Relaxed structures from a DFT study of the reaction H2O(g) + H* → OH* + H2(g) (exchange with a surface group; the molecule's H atom bonds to the surface group's H atom, and the rest of the molecule stays on the surface) at a surface Ga atom on H-covered GaN(0001)

They can include metastable forms and reference structures, such as a clean host or a free molecule. Learned potentials proposed many of the starting structures, and made any amorphous part.

A slab (B3F9Ga48H20N48O), relaxed in r2SCAN+rVV10 with the first 45 atoms held:
129
Lattice="11.0051 0 0 -5.5026 9.5307 0 0 0 25" pbc="T T F"
F 3.091 1.156 6
F 8.459 2.099 6
F -0.544 3.099 6
F -2.412 4.332 6
F 2.956 5.276 6
F 4.958 6.276 6
F 3.091 7.509 6
F -2.546 8.453 6
F -0.544 9.453 6
B 3.668 0 6.457
B -1.834 3.177 6.457
B 3.668 6.354 6.457
H 9.171 0 6.987
H 0.917 1.588 6.987
H 6.42 1.588 6.987
H 3.668 3.177 6.987
H 0.917 4.765 6.987
H 6.42 4.765 6.987
H -1.834 6.354 6.987
H -4.585 7.942 6.987
H 0.917 7.942 6.987
N 3.668 0 7.997
N 9.171 0 7.997
N 0.917 1.588 7.997
N 6.42 1.588 7.997
N -1.834 3.177 7.997
N 3.668 3.177 7.997
N 0.917 4.765 7.997
N 6.42 4.765 7.997
N -1.834 6.354 7.997
N 3.668 6.354 7.997
N -4.585 7.942 7.997
N 0.917 7.942 7.997
Ga 1.834 0 8.635
Ga 7.337 0 8.635
Ga -0.917 1.588 8.635
Ga 4.586 1.588 8.635
Ga 1.834 3.177 8.635
Ga 7.337 3.177 8.635
Ga -0.917 4.765 8.635
Ga 4.585 4.765 8.635
Ga -3.668 6.354 8.635
Ga 1.834 6.354 8.635
Ga -0.917 7.942 8.635
Ga 4.585 7.942 8.635
N 7.338 0 10.566
N -0.916 1.585 10.582
N 4.588 1.591 10.58
N 1.834 3.177 10.565
N 7.333 3.177 10.581
N -0.915 4.769 10.581
N 4.589 4.761 10.576
N -3.669 6.355 10.567
N 1.829 6.354 10.577
N -0.915 7.938 10.581
N 4.588 7.948 10.576
N -3.673 9.53 10.581
Ga 3.668 -0.001 11.224
Ga 0.918 1.589 11.224
Ga 6.421 1.587 11.226
Ga -1.834 3.177 11.226
Ga 3.668 3.178 11.224
Ga 0.919 4.766 11.226
Ga 6.419 4.767 11.227
Ga -1.836 6.354 11.226
Ga 3.669 6.355 11.219
Ga 0.919 7.943 11.227
Ga 6.417 7.941 11.23
Ga 3.668 9.528 11.23
N 0.92 1.593 13.161
N 6.425 1.584 13.164
N -1.835 3.178 13.195
N 3.662 3.179 13.158
N 0.923 4.763 13.162
N 6.421 4.773 13.162
N -1.84 6.352 13.165
N 3.669 6.357 13.168
N 0.922 7.948 13.161
N 6.417 7.935 13.166
N -1.835 9.53 13.191
N 3.664 9.525 13.166
Ga 4.599 1.615 13.798
Ga 10.101 1.559 13.803
Ga 1.835 3.177 13.843
Ga 7.306 3.181 13.805
Ga -0.898 4.79 13.804
Ga 4.588 4.759 13.807
Ga 1.828 6.358 13.811
Ga -0.899 7.917 13.802
Ga 4.589 7.948 13.829
Ga -3.7 9.528 13.802
Ga 7.335 6.355 13.85
Ga 1.836 9.53 13.853
N 4.59 4.749 15.739
N 1.819 6.36 15.746
N 1.808 0.001 15.765
N 7.337 0.002 15.766
N -0.904 1.566 15.763
N 4.599 1.606 15.762
N 1.834 3.176 15.758
N 7.313 3.181 15.774
N -0.901 4.785 15.775
N -3.667 6.353 15.765
N -0.908 7.92 15.765
N 4.591 7.952 15.772
Ga -1.832 3.173 16.038
Ga -1.837 9.529 16.033
Ga 3.666 6.35 16.22
Ga 0.928 1.611 16.515
Ga 6.433 1.563 16.519
Ga 3.654 3.182 16.483
Ga 0.942 4.759 16.476
Ga 6.412 4.789 16.485
Ga -1.862 6.356 16.52
Ga 6.421 7.923 16.513
Ga 0.933 7.956 16.501
Ga 3.65 9.522 16.518
H 3.679 3.206 18.042
H 1.022 4.819 18.044
H 6.317 4.804 18.048
H 9.173 0.021 18.067
H 0.918 1.601 18.064
H 6.405 1.6 18.068
H -1.828 6.345 18.07
H 0.926 7.909 18.054
H 6.423 7.933 18.064
O 3.573 6.17 18.249
H 2.718 5.771 18.5
H 4.269 5.58 18.581

A slab (B3F9Ga48H18N48O), relaxed in r2SCAN+rVV10 with the first 45 atoms held:
127
Lattice="11.0051 0 0 -5.5026 9.5307 0 0 0 25" pbc="T T F"
F 3.091 1.156 6
F 8.459 2.099 6
F -0.544 3.099 6
F -2.412 4.332 6
F 2.956 5.276 6
F 4.958 6.276 6
F 3.091 7.509 6
F -2.546 8.453 6
F -0.544 9.453 6
B 3.668 0 6.457
B -1.834 3.177 6.457
B 3.668 6.354 6.457
H 9.171 0 6.987
H 0.917 1.588 6.987
H 6.42 1.588 6.987
H 3.668 3.177 6.987
H 0.917 4.765 6.987
H 6.42 4.765 6.987
H -1.834 6.354 6.987
H -4.585 7.942 6.987
H 0.917 7.942 6.987
N 3.668 0 7.997
N 9.171 0 7.997
N 0.917 1.588 7.997
N 6.42 1.588 7.997
N -1.834 3.177 7.997
N 3.668 3.177 7.997
N 0.917 4.765 7.997
N 6.42 4.765 7.997
N -1.834 6.354 7.997
N 3.668 6.354 7.997
N -4.585 7.942 7.997
N 0.917 7.942 7.997
Ga 1.834 0 8.635
Ga 7.337 0 8.635
Ga -0.917 1.588 8.635
Ga 4.586 1.588 8.635
Ga 1.834 3.177 8.635
Ga 7.337 3.177 8.635
Ga -0.917 4.765 8.635
Ga 4.585 4.765 8.635
Ga -3.668 6.354 8.635
Ga 1.834 6.354 8.635
Ga -0.917 7.942 8.635
Ga 4.585 7.942 8.635
N 4.589 1.593 10.577
N 10.087 1.585 10.58
N 1.83 3.177 10.565
N 7.336 3.188 10.576
N -0.916 4.777 10.583
N 4.588 4.765 10.58
N -3.666 6.354 10.573
N 1.831 6.357 10.587
N -0.915 7.934 10.573
N 4.59 7.939 10.583
N -3.679 9.528 10.573
N 1.836 9.52 10.561
Ga 0.918 1.584 11.224
Ga 6.436 1.587 11.198
Ga -1.831 3.183 11.222
Ga 3.665 3.181 11.217
Ga 0.916 4.768 11.226
Ga 6.417 4.771 11.233
Ga -1.834 6.363 11.247
Ga 3.668 6.351 11.235
Ga -4.583 7.941 11.236
Ga 0.907 7.942 11.24
Ga -1.839 9.521 11.207
Ga 3.669 9.524 11.222
N 6.46 1.58 13.116
N -1.844 9.522 13.148
N 0.918 1.586 13.159
N -1.828 3.189 13.186
N 3.656 3.175 13.154
N 0.919 4.764 13.165
N 6.409 4.773 13.179
N 3.668 6.343 13.214
N -1.838 6.374 13.192
N -4.577 7.939 13.173
N 0.896 7.949 13.181
N 3.667 9.517 13.156
Ga 4.623 1.576 13.706
Ga 1.83 0.001 13.831
Ga 10.095 1.562 13.786
Ga 1.82 3.171 13.828
Ga 7.313 3.176 13.791
Ga 4.589 4.724 13.828
Ga -0.903 4.804 13.813
Ga 1.797 6.362 13.814
Ga 4.607 7.96 13.815
Ga 1.839 9.525 13.841
Ga -3.67 6.356 13.871
Ga -0.931 7.965 13.881
N 4.7 1.59 15.587
N 10.073 1.566 15.737
N 7.329 3.194 15.747
N 1.85 9.518 15.749
N 1.811 0.014 15.768
N 1.813 3.163 15.76
N -0.894 4.806 15.781
N 7.327 6.346 15.785
N 1.797 6.361 15.773
N 4.6 7.939 15.777
N -0.949 8.005 15.848
N 4.559 4.689 15.859
Ga -1.825 3.192 16.029
Ga 3.653 6.341 16.067
Ga 3.654 0.149 16.307
Ga 3.641 3 16.314
Ga 0.882 1.585 16.498
Ga 6.457 1.57 16.46
Ga 0.936 4.753 16.522
Ga 6.446 4.771 16.543
Ga -1.86 6.388 16.545
Ga -4.561 7.935 16.521
Ga 0.91 7.985 16.534
Ga 3.641 9.521 16.512
O 3.486 1.591 17.755
H 0.742 1.621 18.049
H 6.407 1.611 18.006
H 9.19 0.006 18.059
H 0.989 4.735 18.073
H 6.43 4.722 18.092
H -1.841 6.326 18.094
H 0.964 7.946 18.082
H -4.569 7.969 18.072
H 2.785 1.591 18.42
